Relaxed crystal structures

NdTiTe3 (Cmcm), relaxed in r2SCAN+rVV10:
{"group": "Cmcm", "cell": {"a": 5.798, "b": 9.013, "c": 10.983}, "sites": [["Nd", "4c", 0, 0.4325, 0.25], ["Ti", "4a", 0, 0, 0], ["Te", "4c", 0, 0.0646, 0.25], ["Te", "8f", 0, 0.323, 0.5279]]}

NdTiTe3 (Pnma), relaxed in r2SCAN+rVV10:
{"group": "Pnma", "cell": {"a": 8.832, "b": 4.13, "c": 15.093}, "sites": [["Nd", "4c", 0.4084, 0.25, 0.8307], ["Ti", "4c", 0.1351, 0.25, 0.0408], ["Te", "4c", 0.3021, 0.25, 0.2049], ["Te", "4c", 0.1586, 0.25, 0.4939], ["Te", "4c", 0.0253, 0.25, 0.8757]]}

NdTiTe3 (Cmcm), relaxed in r2SCAN+rVV10:
{"group": "Cmcm", "cell": {"a": 4.188, "b": 13.314, "c": 10.288}, "sites": [["Nd", "4c", 0, 0.7538, 0.25], ["Ti", "4a", 0, 0, 0], ["Te", "4c", 0, 0.0751, 0.25], ["Te", "8f", 0, 0.3602, 0.0512]]}

NdTiTe3 (Pnma), relaxed in r2SCAN+rVV10:
{"group": "Pnma", "cell": {"a": 7.884, "b": 10.438, "c": 7.068}, "sites": [["Nd", "4c", 0.1183, 0.25, 0.9441], ["Ti", "4b", 0, 0, 0.5], ["Te", "4c", 0.4753, 0.25, 0.139], ["Te", "8d", 0.3199, 0.0582, 0.6624]]}

NdTiTe3 (P21/m), relaxed in r2SCAN+rVV10:
{"group": "P2_1/m", "cell": {"a": 7.592, "b": 6.234, "c": 12.286, "beta": 90.19}, "sites": [["Nd", "2e", 0.9451, 0.25, 0.3354], ["Nd", "2e", 0.4472, 0.25, 0.6621], ["Ti", "4f", 0.2531, 0.0078, 0.9264], ["Te", "2e", 0.0767, 0.25, 0.0883], ["Te", "2e", 0.5806, 0.25, 0.9107], ["Te", "2e", 0.5674, 0.25, 0.2369], ["Te", "2e", 0.0693, 0.25, 0.7613], ["Te", "4f", 0.249, -0.0001, 0.464]]}

NdTiTe3 (Pnma), no spin, relaxed in r2SCAN+rVV10:
{"group": "Pnma", "cell": {"a": 8.904, "b": 4.094, "c": 15.001}, "sites": [["Nd", "4c", 0.0906, 0.25, 0.1685], ["Ti", "4c", 0.3626, 0.25, 0.9577], ["Te", "4c", 0.2001, 0.25, 0.7948], ["Te", "4c", 0.3426, 0.25, 0.5049], ["Te", "4c", 0.4719, 0.25, 0.1226]]}

NdTiTe3 (Pnma), relaxed in r2SCAN+rVV10:
{"group": "Pnma", "cell": {"a": 12.566, "b": 4.13, "c": 22.306}, "sites": [["Ti", "4c", 0.9936, 0.25, 0.0594], ["Ti", "4c", 0.9802, 0.75, 0.2208], ["Te", "4c", 0.0698, 0.75, 0.3362], ["Te", "4c", 0.1069, 0.25, 0.1709], ["Te", "4c", 0.1404, 0.75, 0.0337], ["Te", "4c", 0.1378, 0.25, 0.8897], ["Te", "4c", 0.1567, 0.75, 0.7492], ["Te", "4c", 0.1015, 0.75, 0.5419], ["Nd", "4c", 0.1605, 0.25, 0.4322], ["Nd", "4c", 0.1877, 0.25, 0.6423]]}

NdTiTe3 (Pnma), relaxed in r2SCAN+rVV10:
{"group": "Pnma", "cell": {"a": 15.873, "b": 10.349, "c": 7.025}, "sites": [["Ti", "8d", 0.1269, -0.0015, 0.0879], ["Te", "8d", 0.9661, 0.05, 0.2546], ["Te", "8d", 0.214, 0.0596, 0.4292], ["Te", "4c", 0.1402, 0.25, 0.9512], ["Te", "4c", 0.8899, 0.25, 0.7715], ["Nd", "4c", 0.0628, 0.25, 0.5409], ["Nd", "4c", 0.8164, 0.25, 0.3495]]}

NdTiTe3 (Cmcm), relaxed in HSE06+D3:
{"group": "Cmcm", "cell": {"a": 4.136, "b": 12.982, "c": 10.138}, "sites": [["Nd", "4c", 0, 0.7546, 0.25], ["Ti", "4a", 0, 0, 0], ["Te", "4c", 0, 0.0741, 0.25], ["Te", "8f", 0, 0.3589, 0.0497]]}

NdTiTe3 (Pnma), relaxed in HSE06+D3:
{"group": "Pnma", "cell": {"a": 8.628, "b": 4.033, "c": 14.866}, "sites": [["Nd", "4c", 0.4089, 0.25, 0.8308], ["Ti", "4c", 0.1322, 0.25, 0.0415], ["Te", "4c", 0.2996, 0.25, 0.2039], ["Te", "4c", 0.1585, 0.25, 0.495], ["Te", "4c", 0.0311, 0.25, 0.8727]]}

NdTiTe3 (C2/m), relaxed in r2SCAN+rVV10:
{"group": "C2/m", "cell": {"a": 15.606, "b": 4.085, "c": 9.058, "beta": 90.23}, "sites": [["Nd", "4i", 0.1042, 0, 0.4027], ["Ti", "4i", 0.2976, 0, 0.1249], ["Te", "4i", 0.1265, 0, 0.0389], ["Te", "4i", 0.2457, 0, 0.6676], ["Te", "4i", 0.4494, 0, 0.3231]]}

NdScTe3 (C2/m), no spin, relaxed in r2SCAN+rVV10:
{"group": "C2/m", "cell": {"a": 15.678, "b": 4.213, "c": 9.386, "beta": 87.72}, "sites": [["Nd", "4i", 0.1085, 0, 0.4099], ["Sc", "4i", 0.3127, 0, 0.1348], ["Te", "4i", 0.1312, 0, 0.0552], ["Te", "4i", 0.2444, 0, 0.6626], ["Te", "4i", 0.4581, 0, 0.3274]]}

NdScTe3 (Cmcm), no spin, relaxed in r2SCAN+rVV10:
{"group": "Cmcm", "cell": {"a": 4.22, "b": 13.712, "c": 10.469}, "sites": [["Nd", "4c", 0, 0.7489, 0.25], ["Sc", "4a", 0, 0, 0], ["Te", "4c", 0, 0.0792, 0.25], ["Te", "8f", 0, 0.3574, 0.0569]]}

NdTiTe3 (C2/m), relaxed in HSE06+D3:
{"group": "C2/m", "cell": {"a": 15.266, "b": 4.027, "c": 8.899, "beta": 90.1}, "sites": [["Nd", "4i", 0.104, 0, 0.4023], ["Ti", "4i", 0.2997, 0, 0.126], ["Te", "4i", 0.1243, 0, 0.0411], ["Te", "4i", 0.2449, 0, 0.6664], ["Te", "4i", 0.4496, 0, 0.3213]]}
